Relaxed crystal structures

HgCd4S5 (I-4), relaxed in HSE06:
{"group": "I-4", "cell": {"a": 9.314, "c": 5.892}, "sites": [["Hg", "2a", 0, 0, 0], ["Cd", "8g", 0.1998, 0.4002, -0.0005], ["S", "8g", 0.1005, 0.2009, 0.251], ["S", "2d", 0, 0.5, 0.75]]}

MgHgCd2S4 (I-42m), relaxed in HSE06:
{"group": "I-42m", "cell": {"a": 5.829, "c": 11.699}, "sites": [["Mg", "2a", 0, 0, 0], ["Hg", "2b", 0, 0, 0.5], ["Cd", "4d", 0, 0.5, 0.25], ["S", "8i", 0.2416, 0.2416, 0.1225]]}

AgHg2AlS4 (Pmn21), relaxed in HSE06:
{"group": "Pmn2_1", "cell": {"a": 8.182, "b": 6.936, "c": 6.665}, "sites": [["Ag", "2a", 0, 0.8454, 0], ["Hg", "4b", 0.2534, 0.3237, 0.007], ["Al", "2a", 0, 0.1782, 0.4992], ["S", "2a", 0, 0.1826, 0.8385], ["S", "2a", 0, 0.8701, 0.3853], ["S", "4b", 0.2312, 0.3229, 0.389]]}

CuHg2GaS4 (I-42m), no spin, relaxed in HSE06:
{"group": "I-42m", "cell": {"a": 5.603, "c": 11.341}, "sites": [["Cu", "2a", 0, 0, 0], ["Ga", "2b", 0, 0, 0.5], ["Hg", "4d", 0, 0.5, 0.25], ["S", "8i", 0.2543, 0.2543, 0.1087]]}
